Relaxed point defects in GaIn3N4 (Cm)

Each is one defect in a periodic cell, named by the atoms that it adds and removes. Nearby atoms may have rearranged, and its site needn't be the most stable one. Unless it was free, the lattice is the bulk crystal's, which may come from another functional.

One interstitial N atom (Ga9In27N37, charge -2, atomic moments summing to 0.8 μB), loosely relaxed in r2SCAN:
73
Lattice="0 10.3472 0 9.8622 0 5.3152 9.1588 5.1736 -5.2744" pbc="T T T"
N 9.257 6.9 -4.226
N 9.158 10.324 -4.181
N 9.156 13.82 -4.182
N 12.198 5.171 -3.591
N 12.198 8.62 -3.593
In 11.076 10.373 -3.156
In 11.075 13.764 -3.156
In 11.1 6.895 -3.046
In 7.681 3.489 -2.576
In 7.782 6.905 -2.569
In 14.054 8.608 -2.55
In 7.683 10.316 -2.574
In 14.053 5.194 -2.549
N 14.154 10.398 -1.372
N 14.152 13.749 -1.372
N 7.865 5.177 -1.266
N 7.87 8.63 -1.261
N 7.758 12.076 -1.314
N 14.166 6.9 -1.221
N 10.905 10.402 -1.017
N 10.9 13.736 -1.018
N 4.63 5.154 -0.943
N 10.985 6.893 -0.883
N 4.64 8.65 -0.931
N 4.585 12.073 -0.945
N 17.181 12.068 -0.898
In 3.389 6.905 -0.587
In 3.456 3.462 -0.399
In 9.864 5.151 -0.366
In 16.17 6.895 -0.364
In 9.872 8.638 -0.361
In 3.458 10.337 -0.396
In 16.073 10.329 -0.369
In 9.724 12.068 -0.416
In 16.072 13.807 -0.367
Ga 12.652 10.472 -0.097
Ga 12.648 13.683 -0.095
Ga 6.307 1.73 0.01
Ga 6.341 5.182 -0.012
Ga 6.349 8.63 -0.004
Ga 18.877 12.072 0.09
Ga 12.701 6.899 0.199
N 12.689 4.92 0.932
N 12.686 8.877 0.923
N 6.466 6.902 1.049
N 6.405 3.448 1.094
N 6.408 10.362 1.1
N 12.743 12.074 1.054
N 3.054 6.895 1.558
N 9.393 1.723 1.678
N 15.687 3.478 1.71
N 9.418 5.175 1.701
N 15.839 6.903 1.698
N 9.419 8.616 1.705
N 15.689 10.327 1.71
In 8.291 3.46 2.199
In 14.54 5.244 2.169
In 8.306 6.896 2.232
In 14.55 8.566 2.182
In 8.294 10.332 2.203
In 14.597 12.076 2.209
N 12.984 6.932 2.27
In 4.92 6.901 2.562
In 11.271 1.726 2.688
In 11.324 5.252 2.689
In 11.325 8.549 2.695
N 11.348 3.466 3.985
N 11.35 10.334 3.988
N 11.134 6.894 4.146
N 8.123 3.463 4.344
N 8.123 10.326 4.347
Ga 9.858 3.462 5.283
Ga 9.859 10.338 5.285

One interstitial Ga atom (Ga10In27N36, charge +3), loosely relaxed in r2SCAN:
73
Lattice="0 10.3472 0 9.8622 0 5.3152 9.1588 5.1736 -5.2744" pbc="T T T"
N 9.367 6.902 -4.336
N 9.202 10.347 -4.219
N 9.202 13.803 -4.217
N 12.15 12.069 -3.556
In 11.205 6.893 -3.135
In 11.054 10.328 -3.068
In 11.053 13.808 -3.067
In 8.035 6.903 -2.761
In 7.701 3.454 -2.607
In 7.702 10.352 -2.609
In 14.03 12.075 -2.594
In 14.067 5.184 -2.527
In 14.066 8.62 -2.527
Ga 5.849 6.897 -1.363
N 7.726 5.256 -1.323
N 7.729 8.55 -1.325
N 14.142 10.363 -1.293
N 7.799 12.075 -1.306
N 14.143 13.787 -1.293
N 14.171 6.902 -1.22
N 4.662 5.31 -0.981
N 10.891 6.894 -0.994
N 4.666 8.483 -0.976
N 4.596 12.068 -0.958
N 10.88 3.449 -0.937
N 17.266 5.18 -0.859
N 17.265 8.608 -0.861
N 10.881 10.338 -0.937
In 3.469 3.463 -0.415
In 9.76 5.172 -0.39
In 9.759 8.614 -0.388
In 3.467 10.327 -0.412
In 16.11 10.356 -0.383
In 9.76 12.066 -0.368
In 16.11 13.78 -0.382
In 3.219 6.895 -0.335
In 16.131 6.894 -0.291
Ga 12.612 6.901 -0.023
Ga 12.621 10.373 -0.032
Ga 6.327 12.075 -0.019
Ga 18.953 12.075 0.023
Ga 12.621 13.775 -0.034
Ga 6.401 8.801 0.146
Ga 6.403 5.008 0.153
N 12.663 5.177 1.031
N 6.374 6.902 0.998
N 12.667 8.625 1.033
N 6.413 3.377 1.135
N 6.416 10.426 1.137
N 12.721 12.076 1.058
N 9.41 1.72 1.713
N 15.709 3.431 1.694
N 3.091 3.488 1.652
N 9.311 5.16 1.668
N 9.315 8.631 1.671
N 3.092 10.3 1.655
N 15.709 10.359 1.692
N 15.722 6.894 1.932
In 14.501 5.07 2.087
In 14.504 8.72 2.089
In 8.252 6.897 2.208
In 14.58 12.068 2.189
In 8.295 3.406 2.269
In 8.295 10.382 2.271
In 11.28 1.728 2.705
In 11.192 5.18 2.66
In 11.194 8.626 2.661
N 11.376 3.487 3.97
N 11.244 6.902 3.957
N 11.379 10.316 3.97
N 8.083 6.894 4.343
Ga 9.884 3.497 5.254
Ga 9.887 10.307 5.254

One interstitial Ga atom (Ga10In27N36, charge +1), loosely relaxed in r2SCAN:
73
Lattice="0 10.3472 0 9.8622 0 5.3152 9.1588 5.1736 -5.2744" pbc="T T T"
N 9.202 6.903 -4.22
N 9.22 10.356 -4.242
N 9.224 13.798 -4.243
N 12.196 5.169 -3.601
N 12.194 8.619 -3.599
N 12.206 12.071 -3.61
In 11.074 6.894 -3.146
In 11.086 10.347 -3.107
In 11.085 13.793 -3.102
In 7.757 6.901 -2.582
In 14.068 8.646 -2.618
In 7.759 10.371 -2.603
In 14.069 12.08 -2.581
In 7.76 13.784 -2.604
In 14.069 15.508 -2.616
N 7.821 5.165 -1.316
N 14.185 6.904 -1.348
N 7.82 8.64 -1.318
N 14.158 10.348 -1.292
N 7.827 12.078 -1.3
N 14.159 13.809 -1.287
N 10.883 6.895 -0.997
N 10.934 10.352 -0.954
N 4.593 12.069 -0.967
N 4.649 5.129 -0.9
N 4.647 8.662 -0.906
N 10.937 13.789 -0.947
In 3.467 3.443 -0.388
In 9.783 5.154 -0.411
In 3.547 6.896 -0.365
In 16.137 6.894 -0.377
In 9.783 8.639 -0.413
In 3.468 10.349 -0.389
In 16.135 10.347 -0.396
In 9.792 12.071 -0.386
In 16.136 13.793 -0.393
Ga 12.634 6.904 -0.232
Ga 6.366 5.153 0.011
Ga 18.986 5.196 0.037
Ga 6.366 8.646 0.009
Ga 18.983 8.609 0.037
Ga 12.658 10.372 -0.025
Ga 6.321 12.076 -0.033
Ga 12.661 13.775 -0.02
N 6.4 3.428 1.063
N 12.703 5.212 1.104
N 6.391 6.901 1.061
N 12.694 8.595 1.094
N 6.395 10.375 1.058
N 12.739 12.077 1.082
N 9.303 5.15 1.646
N 9.3 8.643 1.643
N 9.405 1.72 1.689
N 15.775 6.893 1.689
N 15.761 10.383 1.68
N 15.761 13.757 1.681
In 8.23 3.403 2.192
In 8.24 6.897 2.183
In 8.224 10.387 2.191
In 14.604 12.07 2.209
In 14.748 5.118 2.273
Ga 12.854 6.91 2.334
In 14.752 8.674 2.267
In 11.259 1.733 2.706
In 11.047 8.802 2.749
In 11.051 5.017 2.754
N 11.325 6.913 3.912
N 11.338 3.407 4.051
N 11.341 10.406 4.051
N 8.117 3.447 4.343
N 8.115 6.896 4.325
N 8.119 10.343 4.343
Ga 9.826 6.903 5.283

One interstitial Ga atom (Ga10In27N36, charge +2, atomic moments summing to 0.8 μB), loosely relaxed in r2SCAN:
73
Lattice="0 10.3472 0 9.8622 0 5.3152 9.1588 5.1736 -5.2744" pbc="T T T"
N 9.243 10.36 -4.254
N 9.245 13.789 -4.257
N 9.191 6.902 -4.216
N 12.196 5.172 -3.6
N 12.195 8.618 -3.599
N 12.199 12.07 -3.58
In 11.068 6.895 -3.146
In 11.092 10.338 -3.09
In 11.091 13.802 -3.088
In 7.741 6.902 -2.589
In 14.068 8.645 -2.618
In 7.771 10.381 -2.61
In 14.069 12.08 -2.563
In 7.772 13.774 -2.613
In 14.068 15.51 -2.619
N 14.184 6.904 -1.35
N 7.811 5.163 -1.33
N 7.809 8.642 -1.33
N 14.166 10.341 -1.277
N 7.842 12.078 -1.298
N 14.166 13.817 -1.274
N 10.879 6.896 -0.996
N 4.594 12.069 -0.97
N 4.628 5.14 -0.918
N 4.626 8.648 -0.921
N 10.945 10.34 -0.929
N 10.947 13.802 -0.928
In 3.465 3.439 -0.387
In 9.768 5.159 -0.416
In 16.129 6.894 -0.374
In 9.768 8.633 -0.415
In 3.466 10.35 -0.387
In 16.155 10.35 -0.399
In 9.803 12.071 -0.375
In 16.155 13.789 -0.398
In 3.564 6.894 -0.319
Ga 12.632 6.905 -0.249
Ga 6.36 5.154 0.001
Ga 18.984 5.201 0.036
Ga 6.358 8.649 0.001
Ga 18.982 8.604 0.036
Ga 12.669 10.385 -0.02
Ga 6.323 12.076 -0.04
Ga 12.669 13.768 -0.019
N 6.385 10.37 1.048
N 6.387 3.434 1.051
N 12.705 5.266 1.148
N 6.373 6.902 1.057
N 12.699 8.546 1.143
N 12.741 12.078 1.092
N 9.286 5.148 1.638
N 9.284 8.645 1.638
N 9.399 1.721 1.693
N 15.735 6.895 1.695
N 15.774 10.395 1.674
N 15.774 13.748 1.673
In 8.214 3.4 2.187
In 8.229 6.896 2.17
In 8.21 10.392 2.187
In 14.609 12.071 2.211
In 14.764 5.098 2.27
Ga 12.813 6.909 2.319
In 14.769 8.696 2.268
In 11.251 1.731 2.712
In 11.02 4.985 2.748
In 11.015 8.827 2.748
N 11.411 6.907 3.839
N 11.338 3.401 4.056
N 11.341 10.408 4.056
N 8.115 3.442 4.342
N 8.151 6.896 4.317
N 8.118 10.348 4.343
Ga 9.854 6.901 5.279

One interstitial In atom (Ga9In28N36, charge +3), loosely relaxed in r2SCAN:
73
Lattice="0 10.3472 0 9.8622 0 5.3152 9.1588 5.1736 -5.2744" pbc="T T T"
N 9.434 6.901 -4.397
N 9.201 10.345 -4.221
N 9.2 13.803 -4.221
N 12.146 12.068 -3.557
In 11.223 6.894 -3.117
In 11.05 10.328 -3.068
In 11.049 13.807 -3.069
In 8.091 6.904 -2.869
In 7.698 3.45 -2.613
In 7.699 10.356 -2.612
In 14.017 12.075 -2.577
In 14.046 5.183 -2.516
In 14.047 8.622 -2.517
N 7.733 5.249 -1.324
In 6.002 6.898 -1.302
N 7.732 8.554 -1.326
N 14.138 10.361 -1.284
N 7.789 12.076 -1.305
N 14.137 13.789 -1.285
N 14.148 6.902 -1.232
N 10.886 6.894 -0.988
N 10.878 3.449 -0.936
N 4.613 5.226 -0.95
N 17.265 5.174 -0.866
N 4.613 8.563 -0.948
N 17.265 8.613 -0.867
N 10.88 10.338 -0.935
N 4.587 12.067 -0.949
In 3.435 3.444 -0.414
In 9.759 5.174 -0.391
In 9.758 8.613 -0.39
In 3.433 10.343 -0.413
In 16.106 10.353 -0.38
In 9.755 12.067 -0.377
In 16.106 13.781 -0.379
In 3.226 6.894 -0.339
In 16.117 6.894 -0.339
Ga 12.608 6.903 -0.019
Ga 12.619 10.375 -0.026
Ga 6.314 12.075 -0.016
Ga 18.952 12.074 0.024
Ga 12.617 13.777 -0.028
Ga 6.374 4.927 0.198
Ga 6.371 8.875 0.2
N 12.663 5.18 1.032
N 12.665 8.625 1.032
N 6.375 6.905 1.054
N 12.726 12.077 1.058
N 6.419 3.332 1.182
N 6.42 10.471 1.183
N 9.414 1.72 1.703
N 15.705 3.431 1.695
N 3.082 3.49 1.658
N 9.313 5.163 1.665
N 9.316 8.626 1.667
N 3.081 10.298 1.658
N 15.707 10.361 1.695
N 15.742 6.896 1.818
In 14.502 5.076 2.089
In 14.504 8.717 2.089
In 8.256 6.895 2.222
In 14.579 12.069 2.201
In 8.316 3.407 2.275
In 8.315 10.382 2.276
In 11.279 1.728 2.694
In 11.196 5.186 2.655
In 11.198 8.62 2.656
N 11.363 3.487 3.948
N 11.364 10.316 3.949
N 11.243 6.901 3.958
N 8.082 6.893 4.353
Ga 9.887 3.509 5.231
Ga 9.888 10.293 5.23

One interstitial In atom (Ga9In28N36, charge +1), loosely relaxed in r2SCAN:
73
Lattice="0 10.3472 0 9.8622 0 5.3152 9.1588 5.1736 -5.2744" pbc="T T T"
N 9.182 6.903 -4.219
N 9.227 10.352 -4.241
N 9.228 13.802 -4.242
N 12.19 5.169 -3.606
N 12.191 8.615 -3.604
N 12.21 12.069 -3.558
In 11.059 6.893 -3.162
In 11.084 10.34 -3.1
In 11.083 13.796 -3.096
In 7.753 6.9 -2.573
In 7.796 10.388 -2.594
In 14.092 12.08 -2.568
In 7.793 13.774 -2.595
N 14.181 6.903 -1.372
N 7.82 5.162 -1.316
N 7.816 8.647 -1.322
N 14.164 10.349 -1.299
N 7.829 12.081 -1.287
N 14.162 13.81 -1.295
N 10.856 6.894 -1.018
N 10.928 10.357 -0.955
N 4.584 12.066 -0.974
N 4.655 5.128 -0.891
N 4.648 8.657 -0.896
N 10.932 13.782 -0.95
In 3.453 3.441 -0.394
In 9.786 5.147 -0.404
In 16.109 6.893 -0.364
In 9.784 8.644 -0.407
In 3.45 10.346 -0.395
In 16.14 10.348 -0.415
In 9.791 12.069 -0.378
In 16.138 13.787 -0.411
In 3.563 6.89 -0.284
Ga 12.612 6.899 -0.301
Ga 6.378 5.147 0.019
Ga 18.971 5.203 0.043
Ga 6.377 8.649 0.017
Ga 18.971 8.602 0.04
Ga 12.66 10.385 -0.038
Ga 6.314 12.075 -0.036
Ga 18.978 12.078 0.026
Ga 12.661 13.762 -0.036
N 12.69 5.15 1.044
N 12.681 8.661 1.037
N 6.391 10.376 1.049
N 6.399 3.424 1.057
N 6.391 6.902 1.057
N 12.743 12.078 1.069
N 9.285 5.143 1.646
N 9.276 8.649 1.641
N 9.403 1.718 1.695
N 15.736 6.893 1.716
N 15.815 10.436 1.664
N 15.81 13.711 1.667
In 8.219 3.394 2.198
In 8.237 6.895 2.185
In 8.208 10.396 2.198
In 14.597 12.071 2.201
In 14.812 5.033 2.288
In 12.938 6.919 2.331
In 14.838 8.763 2.291
In 4.91 3.48 2.646
In 4.908 10.328 2.645
In 11.262 1.735 2.696
In 11.025 5.01 2.766
In 11.01 8.814 2.764
N 11.297 6.917 3.954
N 11.325 3.398 4.055
N 11.325 10.42 4.058
N 8.106 3.436 4.349
N 8.121 6.895 4.324
N 8.105 10.351 4.351

N in place of one Ga atom (Ga8In27N37, charge +2), loosely relaxed in r2SCAN:
72
Lattice="0 10.3472 0 9.8622 0 5.3152 9.1588 5.1736 -5.2744" pbc="T T T"
Ga 9.163 8.726 -5.248
N 9.226 13.992 -4.614
N 9.237 10.491 -4.229
N 9.159 7.259 -4.053
N 12.19 5.258 -3.562
N 12.245 8.664 -3.58
N 12.177 12.132 -3.632
In 11.094 13.869 -3.154
In 11.015 6.986 -3.115
In 11.105 10.38 -3.089
In 7.667 3.533 -2.592
In 14.096 8.615 -2.561
In 7.742 10.384 -2.618
In 14.051 12.084 -2.608
In 14.07 5.218 -2.546
In 7.736 6.99 -2.538
N 7.844 5.216 -1.312
N 14.139 10.373 -1.295
N 7.814 12.13 -1.341
N 14.194 13.803 -1.289
N 14.315 6.898 -1.229
N 7.788 8.716 -1.248
N 4.6 5.154 -0.983
N 4.554 8.632 -0.962
N 4.542 12.03 -0.956
N 10.929 13.795 -1
N 10.99 6.914 -0.932
N 10.926 10.365 -0.941
In 3.462 3.445 -0.377
In 9.828 5.195 -0.415
In 3.461 6.868 -0.42
In 9.797 8.625 -0.433
In 16.102 10.316 -0.393
In 9.783 12.087 -0.411
In 16.144 13.701 -0.36
In 16.341 6.909 -0.275
In 3.436 10.316 -0.324
Ga 6.314 1.742 -0.025
Ga 6.32 5.179 -0.037
Ga 12.724 6.889 -0.016
Ga 6.301 8.655 -0.002
Ga 12.65 10.365 -0.005
Ga 12.665 13.79 -0.016
N 6.382 3.458 1.036
N 12.745 5.155 1.047
N 6.366 6.908 1.036
N 12.772 8.642 1.076
N 6.392 10.371 1.102
N 12.682 12.056 1.131
N 9.353 1.708 1.678
N 9.39 5.148 1.654
N 15.742 6.865 1.724
N 9.385 8.583 1.661
N 15.736 10.347 1.684
N 15.713 13.77 1.684
In 8.239 6.859 2.129
In 8.3 10.308 2.132
In 8.238 3.45 2.162
In 14.595 5.159 2.185
In 14.638 8.621 2.203
In 14.581 12.041 2.213
In 11.259 8.482 2.59
In 11.26 5.099 2.651
In 11.149 1.725 2.76
N 11.37 6.845 3.928
N 11.349 3.428 4.02
N 10.945 10.137 4.237
N 8.164 3.466 4.316
N 8.113 6.849 4.281
N 8.583 10.08 4.46
N 9.831 9.735 4.905
Ga 9.855 6.821 5.133

N in place of one Ga atom (Ga8In27N37, charge -2), loosely relaxed in r2SCAN:
72
Lattice="0 10.3472 0 9.8622 0 5.3152 9.1588 5.1736 -5.2744" pbc="T T T"
N 9.248 10.35 -4.3
N 9.251 7.422 -3.859
N 9.27 13.338 -3.927
In 11.097 6.882 -3.136
In 11.094 10.324 -3.148
In 11.12 13.775 -3.137
In 7.741 6.928 -2.552
In 14.097 8.62 -2.604
In 7.81 10.319 -2.626
In 7.746 13.766 -2.603
N 7.832 5.158 -1.305
N 14.171 6.872 -1.329
N 14.217 10.34 -1.303
N 7.784 12.027 -1.291
N 14.18 13.797 -1.323
N 7.837 8.654 -1.224
N 4.622 5.138 -0.953
N 10.975 10.338 -0.977
N 4.578 12.008 -0.96
N 10.993 13.804 -0.959
N 10.989 6.867 -0.944
N 4.659 8.571 -0.95
In 3.292 10.261 -0.582
In 9.806 12.083 -0.501
In 3.467 3.402 -0.419
In 9.822 5.16 -0.414
In 3.475 6.876 -0.415
In 16.098 6.956 -0.365
In 9.851 8.599 -0.407
In 16.187 10.343 -0.387
In 16.124 13.758 -0.369
Ga 0.023 3.469 0.007
Ga 6.358 5.157 -0.012
Ga 0.03 6.877 0.003
Ga 12.698 6.887 -0.011
Ga 6.345 8.62 -0.005
Ga 12.708 10.329 -0.031
Ga 6.312 12.023 -0.03
Ga 12.698 13.785 -0.014
N 6.416 3.43 1.047
N 12.811 8.596 1.016
N 12.782 5.157 1.072
N 6.473 6.885 1.078
N 6.4 10.332 1.064
N 12.776 12.057 1.051
N 3.05 10.334 1.556
N 9.402 12.113 1.568
N 3.105 3.443 1.654
N 9.42 5.178 1.67
N 3.118 6.858 1.662
N 15.744 6.877 1.702
N 9.512 8.659 1.709
N 15.777 10.322 1.688
N 15.727 13.772 1.695
In 8.315 10.374 2.056
In 8.289 3.454 2.16
In 14.634 5.155 2.216
In 8.359 6.936 2.191
In 14.63 8.615 2.218
In 14.626 12.029 2.214
In 4.893 10.335 2.628
In 11.285 5.176 2.693
In 4.964 6.882 2.67
In 11.219 11.999 2.663
In 11.391 8.792 2.774
N 11.364 3.396 3.951
N 11.368 6.931 3.954
N 7.995 10.363 4.204
N 8.153 3.43 4.314
N 8.151 6.909 4.329
N 10.272 10.755 4.377
N 9.225 0.08 4.934

N in place of one Ga atom (Ga8In27N37, charge +3, atomic moments summing to 0.7 μB), loosely relaxed in r2SCAN:
72
Lattice="0 10.3472 0 9.8622 0 5.3152 9.1588 5.1736 -5.2744" pbc="T T T"
N 9.223 14.007 -4.594
N 9.24 10.47 -4.221
N 9.212 7.404 -3.932
N 12.182 5.242 -3.582
N 12.245 8.679 -3.592
N 12.182 12.135 -3.639
In 11.089 13.855 -3.152
In 11.116 10.392 -3.082
In 11.127 6.98 -3.05
In 7.667 3.518 -2.603
In 14.065 5.194 -2.571
In 14.102 8.63 -2.576
In 7.728 10.392 -2.616
In 14.056 12.083 -2.615
In 7.664 6.956 -2.489
N 7.851 5.195 -1.309
N 14.272 6.892 -1.261
N 7.805 8.703 -1.27
N 14.144 10.373 -1.304
N 7.813 12.126 -1.34
N 14.192 13.802 -1.296
N 4.608 5.149 -0.989
N 4.563 8.624 -0.968
N 4.541 12.021 -0.96
N 10.925 13.789 -1.001
N 10.975 6.917 -0.911
N 10.927 10.361 -0.942
In 3.473 3.441 -0.387
In 9.831 5.182 -0.401
In 3.474 6.859 -0.422
In 9.798 8.637 -0.408
In 16.096 10.324 -0.391
In 9.78 12.08 -0.407
In 16.138 13.703 -0.363
In 16.252 6.916 -0.319
In 3.425 10.305 -0.349
Ga 6.321 5.166 -0.033
Ga 12.716 6.887 -0.005
Ga 6.304 8.648 -0.005
Ga 12.655 10.359 -0.012
Ga 6.311 12.08 -0.027
Ga 12.663 13.784 -0.023
N 6.385 3.45 1.035
N 12.743 5.153 1.042
N 6.375 6.903 1.028
N 12.77 8.637 1.073
N 6.4 10.359 1.091
N 12.688 12.051 1.12
N 9.353 1.704 1.679
N 9.391 5.149 1.664
N 15.738 6.857 1.7
N 9.386 8.587 1.681
N 15.734 10.338 1.681
N 15.712 13.765 1.68
In 8.242 6.858 2.131
In 8.3 10.31 2.14
In 8.245 3.447 2.153
In 14.588 5.146 2.184
In 14.632 8.62 2.198
In 14.584 12.036 2.207
In 11.266 5.106 2.645
In 11.263 8.48 2.6
In 11.16 1.722 2.737
N 11.378 6.843 3.939
N 11.356 3.422 4.013
N 10.946 10.156 4.245
N 8.153 3.45 4.32
N 8.115 6.852 4.287
N 8.571 10.123 4.489
N 9.826 9.767 4.932
Ga 9.857 6.819 5.128
Ga 9.865 3.616 5.266

N in place of one Ga atom (Ga8In27N37, charge +1, atomic moments summing to 0.7 μB), loosely relaxed in r2SCAN:
72
Lattice="0 10.3472 0 9.8622 0 5.3152 9.1588 5.1736 -5.2744" pbc="T T T"
Ga 9.163 8.75 -5.247
N 9.225 13.949 -4.652
N 9.242 10.508 -4.223
N 9.146 7.259 -4.058
N 12.174 5.254 -3.56
N 12.253 8.662 -3.573
N 12.172 12.14 -3.638
In 11.057 13.868 -3.163
In 11.008 6.989 -3.118
In 11.112 10.382 -3.089
In 7.718 3.543 -2.646
In 14.055 5.212 -2.553
In 7.742 10.389 -2.621
In 14.046 12.084 -2.613
In 7.729 6.994 -2.528
In 14.108 8.6 -2.549
N 7.849 5.214 -1.314
N 14.132 10.372 -1.299
N 7.809 12.143 -1.349
N 14.184 13.796 -1.29
N 14.348 6.881 -1.219
N 7.785 8.724 -1.246
N 4.604 5.151 -0.982
N 4.54 8.646 -0.958
N 4.536 12.023 -0.952
N 10.928 13.779 -0.991
N 11.001 6.914 -0.935
N 10.922 10.363 -0.941
In 3.463 3.445 -0.375
In 9.837 5.191 -0.418
In 3.459 6.867 -0.429
In 9.797 8.621 -0.423
In 16.098 10.322 -0.393
In 9.768 12.077 -0.393
In 16.159 13.723 -0.388
In 16.423 6.869 -0.251
In 3.367 10.322 -0.341
Ga 6.311 1.738 -0.028
Ga 6.327 5.172 -0.041
Ga 12.744 6.887 -0.012
Ga 6.288 8.665 -0.002
Ga 12.648 10.357 0
Ga 12.661 13.775 -0.012
N 6.388 3.457 1.042
N 12.754 5.146 1.045
N 6.365 6.906 1.029
N 12.769 8.633 1.069
N 6.39 10.372 1.101
N 12.675 12.046 1.147
N 9.394 5.138 1.647
N 15.736 6.876 1.735
N 9.385 8.574 1.658
N 15.733 10.349 1.686
N 9.347 12.037 1.692
N 15.73 13.771 1.67
In 8.246 6.85 2.123
In 8.248 3.442 2.171
In 14.607 5.155 2.185
In 14.63 8.623 2.203
In 8.288 10.285 2.17
In 14.589 12.052 2.215
In 11.266 5.1 2.647
In 11.257 8.513 2.618
In 11.136 1.699 2.803
N 11.378 6.833 3.915
N 11.35 3.438 4.026
N 10.972 10.148 4.186
N 8.162 3.479 4.324
N 8.107 6.845 4.271
N 8.543 10.152 4.477
N 9.825 9.772 4.918
Ga 9.859 6.851 5.125

N in place of one In atom (Ga9In26N37, charge +2), loosely relaxed in r2SCAN:
72
Lattice="0 10.3472 0 9.8622 0 5.3152 9.1588 5.1736 -5.2744" pbc="T T T"
N 9.206 6.894 -4.25
N 9.206 10.349 -4.236
N 9.211 13.803 -4.249
N 12.175 8.616 -3.613
N 12.176 12.07 -3.615
N 12.124 5.172 -3.529
In 11.068 10.343 -3.091
In 11.06 6.916 -3.03
In 11.064 13.77 -3.03
In 7.72 3.451 -2.619
In 14.085 5.177 -2.617
In 7.72 6.903 -2.615
In 14.052 8.618 -2.613
In 7.714 10.35 -2.607
In 14.053 12.082 -2.615
N 7.8 5.175 -1.339
N 14.151 6.897 -1.302
N 7.819 8.622 -1.296
N 14.143 10.351 -1.319
N 7.814 12.078 -1.298
N 14.147 13.803 -1.305
N 4.571 1.796 -1.052
N 4.574 8.54 -1.055
N 4.59 5.167 -0.967
N 10.917 10.344 -0.93
N 10.857 6.949 -0.837
N 10.858 13.733 -0.837
In 16.162 6.877 -0.494
In 16.163 13.811 -0.499
In 3.419 3.455 -0.421
In 9.738 5.167 -0.387
In 3.422 6.881 -0.422
In 16.113 10.343 -0.401
In 9.724 8.711 -0.315
In 3.693 10.341 -0.28
In 9.72 11.974 -0.315
Ga 12.654 3.455 0.002
Ga 6.332 5.174 -0.034
Ga 12.654 6.892 0.003
Ga 6.287 8.641 -0.045
Ga 0.222 10.349 0.045
Ga 12.661 10.349 -0.029
Ga 6.285 12.057 -0.046
N 6.049 10.349 0.857
N 6.411 3.432 1.049
N 6.414 6.919 1.047
N 12.733 5.174 1.072
N 12.697 8.629 1.059
N 12.703 12.065 1.061
N 15.767 6.852 1.583
N 15.767 13.829 1.579
N 9.321 5.169 1.697
N 15.72 10.34 1.671
N 9.212 9.162 1.959
N 9.201 11.536 1.955
In 14.624 8.587 2.136
In 14.625 12.095 2.139
In 8.214 3.39 2.223
In 14.618 5.166 2.191
In 8.217 6.948 2.223
N 8.844 10.346 2.537
In 11.228 5.175 2.663
In 11.379 8.669 2.783
In 11.376 12.026 2.778
N 8.342 10.348 3.828
N 11.295 3.451 3.953
N 11.295 6.897 3.955
N 11.499 10.349 4.062
N 8.118 3.444 4.335
N 8.118 6.895 4.335
Ga 9.842 3.459 5.277
Ga 9.842 6.893 5.278

N in place of one In atom (Ga9In26N37, charge -2), loosely relaxed in r2SCAN:
72
Lattice="0 10.3472 0 9.8622 0 5.3152 9.1588 5.1736 -5.2744" pbc="T T T"
Ga 9.162 5.166 -5.244
N 9.213 10.346 -4.266
N 9.241 6.945 -4.198
N 9.248 13.751 -4.185
N 12.198 8.629 -3.617
N 12.211 12.075 -3.62
N 12.176 5.18 -3.483
In 11.08 6.913 -3.051
In 11.076 10.359 -3.12
In 11.089 13.785 -3.044
In 7.72 3.439 -2.61
In 14.143 5.181 -2.577
In 7.712 6.913 -2.624
In 14.076 8.62 -2.608
In 7.727 10.357 -2.625
In 14.078 12.093 -2.605
N 7.801 5.183 -1.33
N 14.158 6.918 -1.284
N 7.815 8.637 -1.306
N 14.155 10.358 -1.321
N 7.813 12.061 -1.295
N 14.16 13.795 -1.282
N 4.542 1.783 -1.04
N 4.586 5.171 -0.952
N 4.557 8.553 -1.04
N 10.919 10.381 -0.962
N 10.909 3.427 -0.874
N 10.894 6.933 -0.87
N 17.324 5.162 -0.721
In 3.411 3.457 -0.432
In 9.752 5.169 -0.382
In 16.173 6.849 -0.422
In 3.415 6.887 -0.434
In 9.766 8.682 -0.394
In 16.15 10.337 -0.442
In 16.161 13.838 -0.392
In 3.647 10.34 -0.251
In 9.745 12.054 -0.304
Ga 6.28 8.651 -0.053
Ga 6.268 12.052 -0.058
Ga 12.667 3.461 0.003
Ga 6.329 5.176 -0.022
Ga 12.666 6.908 0.003
Ga 12.661 10.36 -0.034
N 5.931 10.35 0.798
N 6.4 3.43 1.04
N 6.414 6.93 1.044
N 12.736 5.186 1.079
N 12.717 8.65 1.057
N 12.717 12.067 1.06
N 15.739 10.338 1.641
N 9.309 5.191 1.691
N 15.715 6.908 1.668
N 15.715 13.778 1.694
N 9.368 9.095 1.766
N 9.361 11.415 1.891
N 8.694 10.258 2.001
In 8.299 3.283 2.127
In 14.621 5.173 2.203
In 8.274 7.037 2.177
In 14.602 8.623 2.158
In 14.604 12.057 2.16
In 11.206 5.179 2.664
In 11.321 8.721 2.761
In 11.333 11.958 2.77
N 11.289 3.43 3.931
N 11.294 6.919 3.943
N 11.454 10.337 4.149
N 8.129 3.428 4.274
N 8.121 6.913 4.314
Ga 9.834 3.437 5.263
Ga 9.838 6.914 5.276
